Relaxed structures: P42/mnm ZnF2(100) on Fd-3m Si(100)

6 cells of ZnF2(100) on 6 of Si(100), with [01-2] along [011]; the film is strained by +3.6% and −3.0% in the plane and −0.3% along its normal. The learned potential PET-MAD placed the film on the substrate, for up to three pairs of terminations. DFT then relaxed up to 6 Å on each side of the interface, with the rest of the substrate held and the rest of the film rigid, and the same atoms of each slab alone.

The interface (96 F, 12 H, 102 Si and 48 Zn atoms), relaxed in r2SCAN+rVV10:
258
Lattice="7.6806 0 0 0 11.5209 0 0 0 56" pbc="T T F"
H 1.923 1.66 6.625
H 5.763 1.66 6.625
H 1.923 5.5 6.625
H 5.763 5.5 6.625
H 1.923 9.34 6.625
H 5.763 9.34 6.625
H 1.915 3.691 7.774
H 5.755 3.691 7.774
H 1.915 7.531 7.774
H 5.755 7.531 7.774
H 1.915 11.371 7.774
H 5.755 11.371 7.774
Si 1.92 2.223 7.998
Si 5.76 2.223 7.998
Si 1.92 6.063 7.998
Si 5.76 6.063 7.998
Si 1.92 9.904 7.998
Si 5.76 9.904 7.998
Si 3.839 1.896 9.289
Si 7.679 1.896 9.289
Si 3.839 5.736 9.289
Si 7.679 5.736 9.289
Si 3.839 9.576 9.289
Si 7.679 9.576 9.289
Si 0 3.818 10.646
Si 3.841 3.818 10.646
Si 0 7.658 10.646
Si 3.841 7.658 10.646
Si 0 11.498 10.646
Si 3.841 11.498 10.646
Si 1.92 0.002 12.002
Si 5.76 0.002 12.002
Si 1.92 3.842 12.002
Si 5.76 3.842 12.002
Si 1.92 7.683 12.002
Si 5.76 7.683 12.002
Si 1.92 1.92 13.357
Si 5.76 1.92 13.357
Si 1.92 5.76 13.357
Si 5.76 5.76 13.357
Si 1.92 9.601 13.357
Si 5.76 9.601 13.357
Si 0 1.92 14.714
Si 3.84 1.92 14.714
Si 0 5.76 14.714
Si 3.84 5.76 14.714
Si 0 9.601 14.714
Si 3.84 9.601 14.714
Si 0 0 16.072
Si 3.84 0 16.072
Si 0 3.84 16.072
Si 3.84 3.84 16.072
Si 0 7.681 16.072
Si 3.84 7.681 16.072
Si 1.92 0 17.43
Si 5.76 0 17.43
Si 1.92 3.84 17.43
Si 5.76 3.84 17.43
Si 1.92 7.681 17.43
Si 5.76 7.681 17.43
Si 1.92 1.92 18.788
Si 5.76 1.92 18.788
Si 1.92 5.76 18.788
Si 5.76 5.76 18.788
Si 1.92 9.601 18.788
Si 5.76 9.601 18.788
Si 0 1.92 20.145
Si 3.84 1.92 20.145
Si 0 5.76 20.145
Si 3.84 5.76 20.145
Si 0 9.601 20.145
Si 3.84 9.601 20.145
Si 0 0 21.503
Si 3.84 0 21.503
Si 0 3.84 21.503
Si 3.84 3.84 21.503
Si 0 7.681 21.503
Si 3.84 7.681 21.503
Si 1.92 0 22.861
Si 5.76 0 22.861
Si 1.92 3.84 22.861
Si 5.76 3.84 22.861
Si 1.92 7.681 22.861
Si 5.76 7.681 22.861
Si 1.92 1.92 24.218
Si 5.76 1.92 24.218
Si 1.92 5.76 24.218
Si 5.76 5.76 24.218
Si 1.92 9.601 24.218
Si 5.76 9.601 24.218
Si 3.846 5.757 25.528
Si 7.675 1.858 25.583
Si 3.847 1.962 25.583
Si 7.671 5.755 25.629
Si 3.853 9.563 25.582
Si 7.669 9.667 25.577
Si 3.826 0.001 26.867
Si 0.021 3.746 26.937
Si 3.873 3.921 26.946
Si 3.896 7.599 26.938
Si 7.612 7.775 26.919
Si 7.642 11.517 27.065
Si 1.901 7.698 28.175
Si 1.967 0.042 28.326
Si 1.956 3.8 28.31
Si 5.801 3.84 28.328
Si 5.77 7.642 28.424
Si 5.643 11.486 28.376
Si 1.273 5.783 29.349
Si 2.609 9.584 29.376
Si 4.995 1.935 29.459
Si 2.579 1.921 29.611
Si 6.529 5.7 29.605
Si 4.988 9.565 29.603
F 7.586 0.074 30.417
F 3.878 4.237 30.612
F 2.007 6.039 30.84
F 5.564 2.011 31.032
F 2.133 9.509 30.999
F 0.049 7.902 31.416
Zn 2.033 1.954 31.886
Zn 6.872 6.108 31.88
Zn 4.677 9.565 31.944
Zn 4.661 3.819 32.193
Zn 1.794 7.678 32.159
Zn 7.163 11.5 32.159
F 3.666 7.941 32.773
F 1.266 0.371 32.972
F 3.732 2.26 33.048
F 6.33 4.168 33.033
F 0.944 6.078 33.128
F 6.345 9.976 33.07
F 1.19 3.146 33.296
F 3.807 10.821 33.322
F 6.355 1.224 33.44
F 3.704 5.136 33.417
F 6.181 7.078 33.457
F 1.251 8.959 33.593
Zn 1.921 4.833 34.303
Zn 4.545 1.005 34.352
Zn 7.125 2.947 34.364
Zn 4.448 6.812 34.365
Zn 7.097 8.706 34.403
Zn 2.023 10.653 34.364
F 2.774 0.78 35.3
F 5.32 2.707 35.293
F 0.203 4.576 35.349
F 2.692 6.591 35.259
F 5.25 8.509 35.261
F 0.192 10.442 35.296
F 0.204 1.752 35.746
F 2.743 3.674 35.727
F 5.283 5.616 35.764
F 0.146 7.531 35.799
F 2.74 9.464 35.791
F 5.301 11.357 35.755
Zn 7.089 0.07 36.687
Zn 1.969 1.99 36.687
Zn 4.529 3.91 36.687
Zn 7.089 5.83 36.687
Zn 1.969 7.75 36.687
Zn 4.529 9.67 36.687
F 1.193 0.303 37.624
F 3.753 2.223 37.624
F 6.313 4.143 37.624
F 1.193 6.063 37.624
F 3.753 7.983 37.624
F 6.313 9.903 37.624
F 6.312 1.262 38.085
F 1.192 3.182 38.085
F 3.752 5.102 38.085
F 6.312 7.022 38.085
F 1.192 8.943 38.085
F 3.752 10.863 38.085
Zn 4.527 1.027 39.021
Zn 7.088 2.947 39.021
Zn 1.967 4.868 39.021
Zn 4.527 6.788 39.021
Zn 7.088 8.708 39.021
Zn 1.967 10.628 39.021
F 2.744 0.793 39.959
F 5.304 2.713 39.959
F 0.184 4.633 39.959
F 2.744 6.553 39.959
F 5.304 8.474 39.959
F 0.184 10.394 39.959
F 0.185 1.755 40.418
F 2.745 3.675 40.418
F 5.305 5.595 40.418
F 0.185 7.515 40.418
F 2.745 9.435 40.418
F 5.305 11.355 40.418
Zn 7.089 0.07 41.355
Zn 1.969 1.99 41.355
Zn 4.529 3.91 41.355
Zn 7.089 5.83 41.355
Zn 1.969 7.75 41.355
Zn 4.529 9.67 41.355
F 1.193 0.303 42.291
F 3.753 2.223 42.291
F 6.313 4.143 42.291
F 1.193 6.063 42.291
F 3.753 7.983 42.291
F 6.313 9.903 42.291
F 6.312 1.262 42.752
F 1.192 3.182 42.752
F 3.752 5.102 42.752
F 6.312 7.022 42.752
F 1.192 8.943 42.752
F 3.752 10.863 42.752
Zn 4.527 1.027 43.688
Zn 7.088 2.947 43.688
Zn 1.967 4.868 43.688
Zn 4.527 6.788 43.688
Zn 7.088 8.708 43.688
Zn 1.967 10.628 43.688
F 2.726 0.82 44.594
F 5.286 2.74 44.594
F 0.165 4.66 44.594
F 2.726 6.58 44.594
F 5.286 8.5 44.594
F 0.165 10.42 44.594
F 0.162 1.781 45.119
F 2.722 3.702 45.119
F 5.282 5.622 45.119
F 0.162 7.542 45.119
F 2.722 9.462 45.119
F 5.282 11.382 45.119
Zn 7.095 0.066 46.022
Zn 1.974 1.986 46.022
Zn 4.535 3.906 46.022
Zn 7.095 5.826 46.022
Zn 1.974 7.747 46.022
Zn 4.535 9.667 46.022
F 1.246 0.247 46.901
F 3.807 2.167 46.901
F 6.367 4.087 46.901
F 1.246 6.007 46.901
F 3.807 7.927 46.901
F 6.367 9.848 46.901
F 6.378 1.138 47.523
F 1.257 3.058 47.523
F 3.817 4.978 47.523
F 6.378 6.898 47.523
F 1.257 8.819 47.523
F 3.817 10.739 47.523
Zn 4.545 1.104 48.404
Zn 7.105 3.024 48.404
Zn 1.984 4.944 48.404
Zn 4.545 6.864 48.404
Zn 7.105 8.784 48.404
Zn 1.984 10.705 48.404
F 2.949 0.614 49.353
F 5.509 2.535 49.353
F 0.389 4.455 49.353
F 2.949 6.375 49.353
F 5.509 8.295 49.353
F 0.389 10.215 49.353

The strained slab of P42/mnm ZnF2(100) alone (96 F and 48 Zn atoms), relaxed in r2SCAN+rVV10:
144
Lattice="7.6806 0 0 0 11.5209 0 0 0 32" pbc="T T F"
F 0.393 1.581 6.85
F 2.952 3.501 6.85
F 5.514 5.421 6.849
F 5.513 11.182 6.85
F 0.393 7.341 6.85
F 2.953 9.262 6.851
Zn 7.104 0.153 7.796
Zn 1.984 2.072 7.797
Zn 4.545 3.992 7.796
Zn 7.105 5.912 7.797
Zn 1.984 7.832 7.797
Zn 4.544 9.753 7.798
F 1.258 0.15 8.656
F 3.819 2.071 8.656
F 6.38 3.989 8.655
F 1.26 5.91 8.655
F 3.82 7.831 8.656
F 6.38 9.752 8.656
F 6.366 1.194 9.303
F 1.247 3.112 9.304
F 3.807 5.032 9.303
F 6.367 6.953 9.304
F 1.246 8.874 9.303
F 3.806 10.795 9.305
Zn 4.527 1.023 10.173
Zn 7.088 2.942 10.173
Zn 1.967 4.862 10.173
Zn 4.527 6.782 10.173
Zn 7.087 8.703 10.172
Zn 1.966 10.624 10.173
F 2.711 0.82 11.067
F 5.271 2.742 11.066
F 0.151 4.66 11.068
F 2.71 6.581 11.067
F 5.271 8.5 11.067
F 0.15 10.421 11.066
F 0.157 1.779 11.601
F 2.717 3.699 11.601
F 5.277 5.619 11.602
F 0.157 7.539 11.601
F 2.717 9.461 11.602
F 5.277 11.38 11.602
Zn 7.082 0.064 12.501
Zn 1.962 1.984 12.501
Zn 4.522 3.904 12.501
Zn 7.082 5.824 12.501
Zn 1.962 7.744 12.501
Zn 4.522 9.664 12.501
F 1.186 0.297 13.438
F 3.747 2.217 13.438
F 6.307 4.137 13.438
F 1.186 6.057 13.438
F 3.747 7.977 13.438
F 6.307 9.897 13.438
F 6.305 1.256 13.899
F 1.185 3.176 13.899
F 3.745 5.096 13.899
F 6.305 7.016 13.899
F 1.185 8.937 13.899
F 3.745 10.857 13.899
Zn 4.521 1.021 14.834
Zn 7.081 2.941 14.834
Zn 1.961 4.862 14.834
Zn 4.521 6.782 14.834
Zn 7.081 8.702 14.834
Zn 1.961 10.622 14.834
F 2.737 0.787 15.772
F 5.298 2.707 15.772
F 0.177 4.627 15.772
F 2.737 6.547 15.772
F 5.298 8.467 15.772
F 0.177 10.388 15.772
F 0.178 1.749 16.232
F 2.739 3.669 16.232
F 5.299 5.589 16.232
F 0.178 7.509 16.232
F 2.739 9.429 16.232
F 5.299 11.349 16.232
Zn 7.082 0.064 17.169
Zn 1.962 1.984 17.169
Zn 4.522 3.904 17.169
Zn 7.082 5.824 17.169
Zn 1.962 7.744 17.169
Zn 4.522 9.664 17.169
F 1.186 0.297 18.105
F 3.747 2.217 18.105
F 6.307 4.137 18.105
F 1.186 6.057 18.105
F 3.747 7.977 18.105
F 6.307 9.897 18.105
F 6.305 1.256 18.566
F 1.185 3.176 18.566
F 3.745 5.096 18.566
F 6.305 7.016 18.566
F 1.185 8.937 18.566
F 3.745 10.857 18.566
Zn 4.521 1.021 19.502
Zn 7.081 2.941 19.502
Zn 1.961 4.862 19.502
Zn 4.521 6.782 19.502
Zn 7.081 8.702 19.502
Zn 1.961 10.622 19.502
F 2.719 0.813 20.407
F 5.279 2.734 20.407
F 0.159 4.654 20.407
F 2.719 6.574 20.407
F 5.279 8.494 20.407
F 0.159 10.414 20.407
F 0.155 1.775 20.933
F 2.715 3.696 20.933
F 5.276 5.616 20.933
F 0.155 7.536 20.933
F 2.715 9.456 20.933
F 5.276 11.376 20.933
Zn 7.088 0.06 21.836
Zn 1.968 1.98 21.836
Zn 4.528 3.9 21.836
Zn 7.088 5.82 21.836
Zn 1.968 7.74 21.836
Zn 4.528 9.661 21.836
F 1.24 0.241 22.715
F 3.8 2.161 22.715
F 6.36 4.081 22.715
F 1.24 6.001 22.715
F 3.8 7.921 22.715
F 6.36 9.841 22.715
F 6.371 1.132 23.337
F 1.251 3.052 23.337
F 3.811 4.972 23.337
F 6.371 6.892 23.337
F 1.251 8.812 23.337
F 3.811 10.732 23.337
Zn 4.538 1.098 24.218
Zn 7.098 3.018 24.218
Zn 1.978 4.938 24.218
Zn 4.538 6.858 24.218
Zn 7.098 8.778 24.218
Zn 1.978 10.698 24.218
F 2.942 0.608 25.167
F 5.503 2.529 25.167
F 0.382 4.449 25.167
F 2.942 6.369 25.167
F 5.503 8.289 25.167
F 0.382 10.209 25.167
